Relaxed structures: Pd(001) on HfO2(001) (baddeleyite structure)

The metal film is strained to fit the substrate, and the learned potential PET-MAD placed it. DFT then relaxed the substrate's upper half and the film's two nearest planes, with the rest of the film rigid.

The substrate's slab alone (32 Hf and 64 O atoms), relaxed in r2SCAN+rVV10:
96
Lattice="10.1846 0 0 0 10.3677 0 0 0 28.314" pbc="T T F"
O 1.488 1.514 5.5
O 6.58 1.514 5.5
O 1.488 6.698 5.5
O 6.58 6.698 5.5
O 3.795 4.166 5.854
O 8.887 4.166 5.854
O 3.795 9.35 5.854
O 8.887 9.35 5.854
Hf 0.268 0.239 6.414
Hf 5.36 0.239 6.414
Hf 0.268 5.423 6.414
Hf 5.36 5.423 6.414
Hf 2.623 2.763 6.657
Hf 7.715 2.763 6.657
Hf 2.623 7.946 6.657
Hf 7.715 7.946 6.657
O 4.128 1.546 7.155
O 9.22 1.546 7.155
O 4.128 6.729 7.155
O 9.22 6.729 7.155
O 1.038 3.871 7.583
O 6.131 3.871 7.583
O 1.038 9.055 7.583
O 6.131 9.055 7.583
O 1.408 1.202 8.057
O 6.501 1.202 8.057
O 1.408 6.386 8.057
O 6.501 6.386 8.057
O 3.356 3.508 8.587
O 8.449 3.508 8.587
O 3.356 8.692 8.587
O 8.449 8.692 8.587
Hf 5.029 2.372 8.974
Hf 10.122 2.372 8.974
Hf 5.029 7.555 8.974
Hf 10.122 7.555 8.974
Hf 2.172 4.947 9.362
Hf 7.265 4.947 9.362
Hf 2.172 10.131 9.362
Hf 7.265 10.131 9.362
O 3.828 0.927 9.732
O 8.92 0.927 9.732
O 3.828 6.111 9.732
O 8.92 6.111 9.732
O 0.587 3.844 10.377
O 5.68 3.844 10.377
O 0.587 9.028 10.377
O 5.68 9.028 10.377
O 1.056 1.32 10.68
O 6.148 1.32 10.68
O 1.056 6.504 10.68
O 6.148 6.504 10.68
O 2.944 4.243 11.218
O 8.037 4.243 11.218
O 2.944 9.427 11.218
O 8.037 9.427 11.218
Hf 4.582 0.235 11.625
Hf 9.674 0.235 11.625
Hf 4.582 5.419 11.625
Hf 9.674 5.419 11.625
Hf 1.735 2.82 12.008
Hf 6.827 2.82 12.008
Hf 1.735 8.004 12.008
Hf 6.827 8.004 12.008
O 3.397 1.668 12.402
O 8.489 1.668 12.402
O 3.397 6.852 12.402
O 8.489 6.852 12.402
O 0.267 3.987 12.916
O 5.359 3.987 12.916
O 0.267 9.171 12.916
O 5.359 9.171 12.916
O 0.622 1.321 13.426
O 5.715 1.321 13.426
O 0.622 6.504 13.426
O 5.715 6.504 13.426
O 2.643 3.656 13.817
O 7.735 3.656 13.817
O 2.643 8.84 13.817
O 7.735 8.84 13.817
Hf 4.135 2.425 14.332
Hf 9.227 2.425 14.332
Hf 4.135 7.608 14.332
Hf 9.227 7.608 14.332
Hf 1.404 4.953 14.572
Hf 6.496 4.953 14.572
Hf 1.404 10.137 14.572
Hf 6.496 10.137 14.572
O 2.962 1.029 15.142
O 8.054 1.029 15.142
O 2.962 6.213 15.142
O 8.054 6.213 15.142
O 0.181 3.678 15.48
O 5.274 3.678 15.48
O 0.181 8.862 15.48
O 5.274 8.862 15.48

The strained film alone (52 Pd atoms), relaxed in r2SCAN+rVV10:
52
Lattice="10.1846 0 0 0 10.3677 0 0 0 28.314" pbc="T T F"
Pd 1.933 0.201 17.892
Pd 5.85 0.998 17.892
Pd 9.768 1.796 17.892
Pd 3.5 2.593 17.892
Pd 7.417 3.391 17.892
Pd 1.15 4.188 17.892
Pd 5.067 4.986 17.892
Pd 8.984 5.783 17.892
Pd 2.717 6.581 17.892
Pd 6.634 7.378 17.892
Pd 0.366 8.176 17.892
Pd 4.284 8.973 17.892
Pd 8.201 9.771 17.892
Pd 3.89 0.599 19.707
Pd 7.807 1.397 19.707
Pd 1.54 2.194 19.707
Pd 5.457 2.992 19.708
Pd 9.374 3.79 19.707
Pd 3.107 4.587 19.707
Pd 7.024 5.385 19.707
Pd 0.756 6.182 19.708
Pd 4.673 6.98 19.707
Pd 8.591 7.777 19.707
Pd 2.323 8.575 19.708
Pd 6.24 9.372 19.707
Pd 10.157 10.17 19.708
Pd 1.93 0.2 21.537
Pd 5.847 0.998 21.537
Pd 9.764 1.795 21.537
Pd 3.497 2.593 21.537
Pd 7.414 3.39 21.537
Pd 1.147 4.188 21.537
Pd 5.064 4.985 21.537
Pd 8.981 5.783 21.537
Pd 2.714 6.58 21.537
Pd 6.631 7.378 21.537
Pd 0.363 8.175 21.537
Pd 4.28 8.973 21.537
Pd 8.198 9.77 21.537
Pd 3.889 0.599 23.483
Pd 7.806 1.396 23.483
Pd 1.538 2.194 23.483
Pd 5.456 2.991 23.483
Pd 9.373 3.789 23.483
Pd 3.105 4.586 23.483
Pd 7.022 5.384 23.483
Pd 0.755 6.181 23.483
Pd 4.672 6.979 23.483
Pd 8.589 7.776 23.483
Pd 2.322 8.574 23.483
Pd 6.239 9.372 23.483
Pd 10.156 10.169 23.483
